Relaxed surfaces of AgAu11Be6O24 (P-1)

Miller indices refer to the conventional cell with roughly a = 7.7 Å, b = 7.7 Å, c = 10.2 Å, alpha = 112.9°, beta = 112.9°, gamma = 76.1°. A slab's termination, or an adsorbate's site, needn't be the most stable one. Unless it was free, the lattice is the bulk crystal's, which may come from another functional.

A (101) slab (3 Ag, 33 Au, 18 Be and 72 O atoms), relaxed in r2SCAN+rVV10 with the first 50 atoms held:
126
Lattice="7.6726 0 0 1.8422 13.7635 0 0 0 28.618" pbc="T T F"
O 6.316 10.636 11.566
Be 7.928 10.656 11.613
O 1.057 3.834 11.839
Au 5.564 5.595 12.019
O 8.337 12.176 11.989
Au 2.636 12.48 12.009
O 4.596 12.779 12.034
O 2.393 7.357 12.192
Be 3.172 0.529 12.407
O 4.791 0.544 12.457
O 8.349 9.494 12.658
Au 5.561 2.351 12.812
Au 2.646 9.233 12.812
O 4.615 8.972 12.966
O 6.331 4.158 13.167
Be 7.949 4.173 13.216
O 2.899 11.109 13.432
O 8.368 5.687 13.59
Au 2.655 5.986 13.615
O 4.627 6.29 13.634
Au 7.4 12.87 13.605
O 2.392 0.869 13.785
Be 5.036 7.81 14.011
O 6.648 7.829 14.058
O 0.687 3.002 14.255
Au 2.655 2.741 14.41
Au 7.406 9.626 14.408
O 4.624 2.479 14.566
Be 2.112 11.446 14.805
O 8.169 11.434 14.751
O 2.915 4.615 15.036
Ag 7.412 6.38 15.207
O 2.528 12.959 15.192
Au 4.496 13.262 15.207
O 6.465 13.564 15.221
O 4.235 8.145 15.377
Be 5.038 1.314 15.608
O 6.654 1.326 15.662
O 2.526 10.28 15.848
Au 7.417 3.134 16.005
Au 4.495 10.019 16.003
O 6.464 9.758 16.159
O 8.175 4.93 16.355
Be 2.115 4.95 16.402
O 4.758 11.891 16.629
O 2.523 6.47 16.779
Au 4.495 6.774 16.798
O 6.455 7.073 16.824
Au 9.265 13.653 16.808
O 4.252 1.65 16.981
O 8.151 5.079 6.771
Au 6.451 4.365 7.241
O 4.556 3.949 7.259
O 8.012 13.072 7.433
O 2.802 6.043 7.59
O 4.945 9.362 7.565
Be 1.259 5.948 7.717
Au 3.831 7.732 7.82
O 4.608 1.52 7.885
Au 6.511 1.116 8.023
Au 3.684 10.808 8.02
O 0.74 0.901 8.115
O 6.849 3.035 8.64
Be 6.034 9.778 8.576
O 2.558 12.189 8.732
Au 3.644 4.698 8.801
O 6.41 11.273 8.768
Au 8.334 11.724 8.803
O 8.224 6.567 8.977
O 4.728 13.535 9.25
Be 3.099 13.628 9.176
O 6.55 8.648 9.493
Au 3.691 1.548 9.597
Au 8.535 8.436 9.612
O 2.818 8.187 9.726
O 4.465 3.35 9.997
Be 6.069 3.391 10.039
O 8.725 10.322 10.225
O 6.494 4.9 10.404
Au 0.79 5.2 10.428
O 2.753 5.502 10.411
Ag 5.5 12.075 10.402
O 0.519 0.101 10.617
Be 3.183 7.019 10.802
O 4.796 7.029 10.879
O 6.5 2.226 11.058
Au 0.791 1.958 11.226
Au 5.569 8.827 11.235
O 2.751 1.677 11.361
Be 6.885 8.579 17.213
O 8.511 8.596 17.253
O 2.521 3.812 17.453
Au 4.482 3.541 17.574
Au 1.605 10.401 17.598
O 6.435 3.294 17.718
O 2.367 12.21 17.947
Be 3.971 12.173 18.002
O 4.762 5.401 18.191
O 6.498 0.612 18.419
Au 1.652 7.193 18.422
Au 4.527 0.294 18.457
O 6.167 8.895 18.624
O 4.431 13.621 18.689
Be 6.844 2.181 18.802
O 0.77 2.254 18.826
Au 1.593 3.992 19.22
Au 6.396 10.787 19.206
O 4.458 11.192 19.206
O 8.376 10.54 19.351
O 2.439 5.764 19.558
Be 4.06 5.758 19.622
O 6.42 12.671 19.919
O 8.44 7.946 20.05
Be 4.771 12.581 19.996
Au 6.464 7.493 20.059
Ag 1.187 0.789 20.151
O 4.599 7.145 20.151
O 6.273 2.457 20.253
Be 8.722 9.434 20.424
Au 6.463 4.301 20.77
O 4.627 4.803 20.752
O 0.701 4.058 20.945
O 3.829 13.003 21.21
O 6.863 6.15 21.374
Au 2.606 11.548 21.558
O 1.454 10.071 21.737

A (11-1) slab (2 Ag, 22 Au, 12 Be and 48 O atoms), relaxed in r2SCAN+rVV10:
84
Lattice="9.4495 0 0 4.7152 8.9066 0 0 0 26.4102" pbc="T T F"
O 3.401 3.867 7.647
O 6.154 4.321 7.611
O 7.798 7.234 7.654
O 10.793 7.792 7.725
Be 7.078 5.746 7.938
Au 9.566 6.389 8.176
Au 2.529 2.248 8.322
Au 6.989 2.451 8.254
Au 4.587 5.243 8.446
O 1.466 0.494 8.607
O 7.956 0.597 8.612
O 8.269 4.954 8.632
O 10.829 4.996 8.552
Be 7.033 7.995 8.854
Be 11.807 8.064 8.887
O 6.089 6.44 9.141
O 12.735 6.596 9.307
Au 9.429 0.76 9.973
O 3.404 2.141 10.103
O 6.005 2.178 10.085
Au 4.727 0.654 10.165
O 7.987 8.127 10.227
Ag 7.177 5.097 10.322
Au 11.729 5.146 10.258
O 10.88 8.18 10.298
O 8.103 3.483 11.008
O 10.812 3.521 10.975
Be 2.304 2.276 11.324
Be 7.081 2.273 11.302
O 1.353 0.993 11.424
O 8.079 1.02 11.433
O 6.049 5.229 11.96
O 3.345 5.256 11.956
Au 7.056 8.29 12.015
Au 11.824 8.318 12.056
Au 4.693 3.827 12.279
Au 9.454 3.875 12.377
O 3.269 2.449 12.621
O 6.113 2.44 12.6
O 8.025 6.665 12.673
O 10.843 6.698 12.702
Be 7.041 5.47 13.203
Be 11.835 5.506 13.207
O 8.033 4.278 13.708
O 10.851 4.311 13.737
O 6.157 8.527 13.789
O 12.762 8.536 13.81
Au 9.421 7.101 14.033
Au 4.733 7.149 14.131
Au 2.37 2.686 14.396
Au 7.052 2.658 14.355
O 3.377 5.747 14.45
O 6.081 5.72 14.454
O 6.082 1.049 14.977
O 3.358 1.076 14.986
Be 7.122 8.7 15.086
Be 11.795 8.703 15.108
O 8.064 7.455 15.436
O 10.773 7.493 15.402
O 7.996 2.795 16.112
Ag 11.699 5.879 16.088
Au 9.433 1.416 16.245
O 10.889 2.849 16.183
Au 7.146 5.83 16.152
O 6.022 8.835 16.307
O 12.871 8.798 16.325
Au 4.732 1.309 16.437
O 6.141 4.38 17.104
O 3.337 4.536 17.269
Be 7.069 2.912 17.523
Be 2.393 2.981 17.556
O 6.204 1.473 17.798
O 3.245 1.576 17.803
O 10.607 6.022 17.778
O 8.047 5.98 17.858
Au 4.839 5.732 17.964
Au 6.897 8.728 18.088
Au 9.31 4.587 18.234
Au 11.887 8.525 18.157
Be 11.797 5.229 18.472
O 8.083 3.184 18.685
O 11.078 3.741 18.756
O 12.722 6.655 18.8
O 6.025 7.108 18.764

A (101) slab (3 Ag, 33 Au, 18 Be and 72 O atoms), relaxed in r2SCAN+rVV10 with the first 50 atoms held:
126
Lattice="7.6726 0 0 1.8422 13.7635 0 0 0 28.6118" pbc="T T F"
O 8.169 11.434 11.548
Be 2.112 11.446 11.602
O 2.915 4.615 11.833
Ag 7.412 6.38 12.004
O 2.528 12.959 11.989
Au 4.496 13.262 12.004
O 6.465 13.564 12.018
O 4.235 8.145 12.175
Be 5.038 1.314 12.406
O 6.654 1.326 12.459
O 2.526 10.28 12.645
Au 7.417 3.134 12.802
Au 4.495 10.019 12.801
O 6.464 9.758 12.956
O 8.175 4.93 13.153
Be 2.115 4.95 13.199
O 4.758 11.891 13.426
O 2.523 6.47 13.576
Au 4.495 6.774 13.596
O 6.455 7.073 13.621
Au 9.265 13.653 13.606
O 4.252 1.65 13.778
Be 6.874 8.587 13.994
O 8.492 8.602 14.044
O 2.536 3.788 14.245
Au 4.505 3.527 14.399
Au 1.59 10.409 14.399
O 6.474 3.266 14.553
O 2.36 12.215 14.753
Be 3.978 12.231 14.803
O 4.758 5.403 15.019
Au 4.514 0.28 15.202
O 6.486 0.584 15.221
Au 1.587 7.164 15.192
O 4.397 13.744 15.176
O 6.094 8.926 15.371
O 0.834 2.123 15.644
Be 6.895 2.104 15.598
O 4.388 11.06 15.841
Au 1.593 3.92 15.995
Au 6.356 10.799 15.997
O 8.326 10.537 16.152
O 2.356 5.728 16.338
Be 3.972 5.74 16.392
O 6.616 12.672 16.622
Ag 1.598 0.674 16.793
O 4.387 7.253 16.779
Au 6.356 7.556 16.793
O 8.324 7.858 16.808
O 6.095 2.439 16.964
O 2.362 5.847 6.783
Au 8.324 5.148 7.244
O 6.425 4.748 7.254
O 0.342 0.082 7.422
O 6.879 10.104 7.5
O 4.673 6.849 7.603
Be 3.131 6.734 7.721
Au 5.715 8.539 7.814
Ag 5.563 11.643 7.796
O 6.458 2.296 7.873
Au 0.686 1.891 8.01
O 2.585 1.665 8.102
Be 7.895 10.535 8.543
O 1.035 3.806 8.635
O 4.4 12.944 8.749
Au 5.511 5.489 8.799
O 8.225 12.048 8.762
Au 2.509 12.505 8.797
O 2.413 7.352 8.975
O 4.726 0.529 9.242
Be 3.081 0.614 9.165
O 8.413 9.43 9.499
Au 5.545 2.321 9.587
Au 2.723 9.223 9.605
O 4.686 8.988 9.698
O 6.323 4.127 9.99
Be 7.931 4.172 10.035
O 2.905 11.107 10.219
O 8.362 5.682 10.389
Au 2.65 5.983 10.424
O 4.617 6.293 10.41
Au 7.341 12.847 10.388
O 2.372 0.884 10.616
Be 5.045 7.813 10.788
O 6.654 7.826 10.864
O 0.687 3.005 11.053
Au 2.651 2.737 11.221
Au 7.423 9.612 11.229
O 4.611 2.454 11.354
Be 8.752 9.359 17.241
O 2.711 9.348 17.291
O 4.426 4.6 17.369
Au 6.37 4.324 17.54
Au 3.45 11.169 17.595
O 0.629 4.052 17.748
O 4.197 12.976 17.932
Be 5.783 12.928 17.992
O 6.683 6.171 18.148
O 0.607 1.364 18.376
Au 6.318 1.104 18.462
O 2.722 3.034 18.54
Au 3.569 7.948 18.452
O 4.354 0.698 18.739
Be 1.089 2.886 18.733
O 8.039 9.668 18.664
Au 3.587 4.75 19.158
Au 8.214 11.582 19.232
O 6.271 12.009 19.23
O 2.527 11.311 19.342
Be 6.072 6.414 19.644
O 4.419 6.502 19.574
O 8.184 13.484 19.939
Au 2.959 1.723 19.955
Be 6.524 13.39 20.038
Au 8.383 8.193 20.06
O 2.681 8.704 20.072
O 6.541 7.814 20.176
O 1.026 2.87 20.347
Be 2.878 10.206 20.423
O 6.73 5.295 20.591
Au 0.952 4.878 20.749
O 2.852 4.739 20.96
O 3.601 0.165 21.113
O 1.176 6.791 21.286
Au 4.309 12.432 21.646
O 3.214 10.903 21.714

A (011) slab (3 Ag, 33 Au, 18 Be and 72 O atoms), relaxed in r2SCAN+rVV10 with the first 50 atoms held:
126
Lattice="7.6782 0 0 -1.8582 13.7682 0 0 0 28.6054" pbc="T T F"
O 6.338 2.32 11.548
Be 0.277 2.308 11.593
O 1.076 9.142 11.837
O 4.633 0.187 12.018
Au 2.664 0.49 12.001
O 0.695 0.793 11.984
Au 5.574 7.374 12.001
O 2.394 5.607 12.166
Be 3.192 12.441 12.41
O 4.81 12.428 12.455
O 0.689 3.476 12.635
Au 2.659 3.734 12.793
Au 5.576 10.622 12.8
O 4.627 3.994 12.952
O 6.341 8.815 13.144
Be 0.28 8.803 13.205
O 2.925 1.863 13.421
Au 7.435 0.099 13.598
O 4.628 6.674 13.609
Au 2.658 6.978 13.591
O 0.69 7.282 13.576
O 2.402 12.113 13.779
O 6.66 5.145 14.046
Be 5.043 5.159 13.993
O 0.685 9.968 14.245
Au -0.246 3.342 14.393
Ag 2.664 10.226 14.393
O 4.643 10.484 14.542
O 0.526 1.538 14.741
Be 2.143 1.525 14.794
O 2.926 8.338 15.008
O 2.558 0.009 15.178
Au -0.25 6.585 15.189
O 4.638 13.17 15.211
Au 2.67 13.474 15.196
O 4.261 4.821 15.366
O -1.013 11.637 15.643
Be 5.047 11.649 15.582
O 2.559 2.689 15.835
Au 4.527 2.949 15.994
Au -0.248 9.83 15.987
O 6.497 3.208 16.152
O 0.518 8.024 16.332
Be 2.135 8.011 16.377
O 4.792 1.077 16.621
O 6.491 5.89 16.803
Au 4.522 6.193 16.786
O 2.553 6.497 16.768
Au -0.246 13.078 16.786
O 4.252 11.31 16.95
O 0.5 7.891 6.772
Au 6.476 8.605 7.237
O 4.58 9.019 7.253
O -1.513 13.664 7.425
O 4.96 3.609 7.55
O 2.824 6.93 7.592
Be 1.278 7.027 7.728
Au 3.854 5.241 7.818
O 4.615 11.455 7.879
Au 3.69 2.162 7.983
Au -1.161 11.856 8.013
O 0.741 12.079 8.101
Be 6.038 3.194 8.575
O -0.812 9.943 8.633
O 2.569 0.778 8.701
Au 0.676 1.244 8.792
O 6.419 1.692 8.77
Au 3.665 8.278 8.797
O 0.557 6.421 8.979
Be 1.257 13.114 9.162
O 2.889 13.215 9.25
O 6.551 4.32 9.487
Ag 0.877 4.535 9.624
Au 3.705 11.428 9.595
O 2.855 4.797 9.683
O 4.484 9.628 9.993
Be 6.089 9.586 10.032
O 1.072 2.626 10.213
Au 5.518 0.898 10.394
O 2.771 7.474 10.407
Au 0.807 7.776 10.42
O 6.515 8.077 10.396
O 0.531 12.875 10.608
Be 3.198 5.948 10.776
O 4.812 5.938 10.865
O -1.156 10.751 11.05
Au 5.581 4.138 11.219
Au 0.808 11.018 11.222
O 2.768 11.294 11.364
Be 6.92 4.39 17.241
O 0.876 4.397 17.282
O 2.59 9.152 17.353
Au 4.534 9.426 17.528
Au 1.618 2.578 17.587
O -1.213 9.7 17.74
O 2.371 0.76 17.919
Be 3.96 0.811 17.991
O 4.851 7.58 18.138
Au 1.737 5.797 18.441
O -1.224 12.381 18.365
O 0.887 10.701 18.54
Au 4.478 12.64 18.454
O 6.2 4.094 18.658
Be -0.744 10.855 18.732
O 2.517 13.04 18.723
Au 1.755 8.991 19.148
O 4.436 1.724 19.23
Ag 6.384 2.158 19.201
O 0.699 2.422 19.323
O 2.591 7.241 19.562
Be 4.243 7.333 19.634
O 6.358 0.24 19.927
Be 4.713 0.352 20.027
Au 6.556 5.549 20.049
Au 1.13 12.016 19.95
O 0.846 5.034 20.056
O 4.716 5.937 20.174
O -0.809 10.868 20.345
Be 1.046 3.529 20.396
O 4.906 8.445 20.587
Au -0.878 8.863 20.743
O 1.024 8.999 20.95
O 1.772 13.578 21.101
O -0.647 6.95 21.271
Au 2.481 1.305 21.606
O 1.376 2.828 21.687

A (11-1) slab (3 Ag, 33 Au, 18 Be and 72 O atoms), relaxed in r2SCAN+rVV10 with the first 56 atoms held:
126
Lattice="9.4495 0 0 4.7152 8.9066 0 0 0 32.4196" pbc="T T F"
Au 4.716 3.888 12.207
Au 9.441 3.892 12.211
O 3.329 2.486 12.483
O 6.104 2.485 12.481
O 8.048 6.713 12.813
O 10.823 6.717 12.819
Be 7.07 5.484 13.201
Be 11.805 5.492 13.209
O 8.052 4.258 13.591
O 10.827 4.263 13.597
O 6.098 8.49 13.928
O 12.772 8.491 13.93
Au 2.354 2.638 14.213
Au 7.078 2.635 14.211
Au 4.71 7.088 14.204
Au 9.435 7.084 14.199
O 3.336 5.686 14.476
O 6.098 5.684 14.479
O 3.33 1.014 14.827
O 6.103 1.012 14.828
Be 7.071 8.686 15.203
Be 11.791 8.68 15.202
O 8.048 7.453 15.582
O 10.809 7.456 15.58
O 8.053 2.784 15.943
O 10.825 2.792 15.943
Au 4.716 1.38 16.21
Au 9.44 1.38 16.21
Au 7.073 5.833 16.21
Ag 11.798 5.833 16.21
O 6.094 8.882 16.477
O 12.771 8.874 16.477
O 3.338 4.21 16.84
O 6.099 4.212 16.838
Be 2.356 2.986 17.218
Be 7.075 2.98 17.217
O 3.328 1.748 17.592
O 6.102 1.745 17.592
O 8.049 5.981 17.941
O 10.81 5.98 17.944
Au 2.353 0.125 18.208
Au 7.078 0.121 18.207
Au 4.711 4.581 18.221
Au 9.436 4.578 18.216
O 8.049 3.175 18.492
O 10.824 3.175 18.49
O 6.094 7.407 18.828
O 12.769 7.403 18.822
Be 7.076 6.182 19.219
Be 11.79 6.173 19.21
O 3.323 4.948 19.601
O 6.098 4.952 19.607
O 3.328 0.274 19.939
O 6.103 0.273 19.937
Au 4.706 7.774 20.208
Au 9.43 7.777 20.213
O 3.419 3.86 7.608
O 6.152 4.352 7.583
O 7.798 7.304 7.688
O 10.773 7.874 7.79
Be 7.072 5.805 7.916
Au 6.998 2.471 8.225
Au 9.561 6.442 8.186
Au 2.525 2.262 8.285
Au 4.581 5.265 8.419
O 10.848 5.055 8.509
O 1.459 0.517 8.636
O 7.969 0.617 8.639
O 8.264 4.993 8.585
Be 7.015 8.023 8.903
Be 11.821 8.089 8.933
O 6.07 6.476 9.114
O 12.749 6.642 9.305
Au 9.43 0.767 10.015
O 3.398 2.096 10.036
O 5.997 2.133 10.017
Au 4.72 0.615 10.171
Au 11.741 5.18 10.222
Ag 7.171 5.131 10.279
O 7.949 8.121 10.318
O 10.899 8.175 10.377
O 8.081 3.474 10.871
O 10.825 3.518 10.852
Be 2.315 2.275 11.249
Be 7.074 2.26 11.219
O 1.352 1.008 11.475
O 8.07 1.021 11.473
O 3.336 5.304 11.942
O 6.075 5.302 11.944
Au 7.039 8.307 12.132
Au 11.822 8.321 12.151
Au 2.324 3.344 20.269
Au 7.108 3.359 20.288
O 8.072 6.364 20.476
O 10.81 6.362 20.478
O 1.361 1.738 20.947
O 8.079 1.752 20.944
Be 2.357 0.499 21.201
Be 7.117 0.484 21.171
O 6.066 8.191 21.549
O 12.771 8.148 21.567
O 3.248 3.491 22.043
O 6.198 3.545 22.102
Ag 6.976 6.534 22.141
Au 4.711 2.144 22.248
Au 11.855 6.486 22.198
O 3.434 0.626 22.403
O 6.033 0.663 22.383
Au 9.451 1.992 22.404
O 10.847 5.024 23.115
O 8.076 5.19 23.305
Be 2.326 3.577 23.486
Be 7.131 3.643 23.516
O 1.463 2.142 23.78
O 7.972 2.242 23.783
O 5.883 6.672 23.835
O 12.748 6.611 23.911
Au 9.565 6.401 24.001
Au 6.907 0.497 24.134
Au 2.433 0.288 24.195
Au 4.586 5.224 24.234
Be 7.074 5.86 24.503
O 3.373 3.792 24.63
O 6.349 4.361 24.731
O 7.995 7.313 24.836
O 10.727 7.805 24.811
